Computed properties of CsVTe2 (C2/c)

This crystal was derived from CsVSe2 (C2/c; itself a constructed crystal) by replacing Se by Te.

How was it computed?
r2SCAN: meta-GGA DFT (our DFT code), gave the structure
HSE06: hybrid DFT (VASP), at the r2SCAN geometry
PBEsol: plane-wave DFT (our DFT code), relaxed for itself

Computing times, on virtual CPUs of a shared AMD EPYC server
Method | k-points | One run
r2SCAN (our DFT code) | 6×6×7 | 2.8 min on 2 CPUs
PBEsol (our DFT code) | 6×6×7 | 2 min on 2 CPUs
r2SCAN (our DFT code, second run) | 6×6×7 | 2.9 min on 4 CPUs
v2-sregTM (VASP) | 6×6×7 | not given
HSE06 (VASP) | 3×3×4 | not given
PBEsol+DMFT (w2dynamics) | 6×6×6 | not given
One run is the wall time to compute the 8-atom cell from scratch, at fixed geometry with those k-points, plus any analysis of its bands, orbitals and charges, which differs between methods. DMFT's k-points and times are for primitive cells, which can have fewer atoms, and one run covers its bands and all the iterations of its loop.

Spin-orbit coupling is left out of the properties listed below, though the crystal holds Te. Bulk CsVTe2 was computed with parallel spins. At its relaxed geometry under PBEsol, one antiparallel start ends within 15 meV per magnetic atom, so the true order is left open. That test may not hold for r2SCAN, which finds much larger moments.

Where are the atoms?
The crystal is monoclinic (C2/c). Its primitive cell in extended XYZ format, in Å:
8
Lattice="4.1235 -6.846 -0.1314 4.1235 6.846 -0.1314 -2.3469 0 5.9542" pbc="T T T"
V 2.363 -0.045 4.334
V 3.537 0.045 1.357
Te 4.302 -1.499 3.368
Te 1.598 1.499 2.324
Te 0.424 -1.499 5.301
Te 5.476 1.499 0.39
Cs 2.363 -4.914 4.334
Cs 3.537 4.914 1.357

What is known of its stability?
At 0 K, r2SCAN finds no imaginary vibration at the zone centre, though PBEsol finds a vibration that is very soft or unstable.

What does the calculation predict?
Property | Method and value
Band gap (eV) | r2SCAN gives 0.11, HSE06 gives 0.66, PBEsol gives 0.00
Formation energy (eV/atom) | r2SCAN gives −0.856, PBEsol gives −0.551
Spin moment per atom (μB) | r2SCAN gives 0.50, HSE06 gives 0.50, PBEsol gives 0.12
Volume per atom (Å³) | r2SCAN gives 41.49, PBEsol gives 37.29

The r2SCAN gap is so narrow that the bands may be crossed or inverted. Dynamical mean-field theory (PBEsol+DMFT in w2dynamics; U = 4.9 eV and J = 0.64 eV on V d; a static U of 2 eV on Te p) describes the paramagnet at 600 K. Such results depend on U and J, and some true Mott insulators stay metals. The paramagnet is a bad metal, in which d electrons of V scatter too strongly to form quasiparticles, so it has no mass enhancement. It has unscreened d moments of up to 1.8 μB.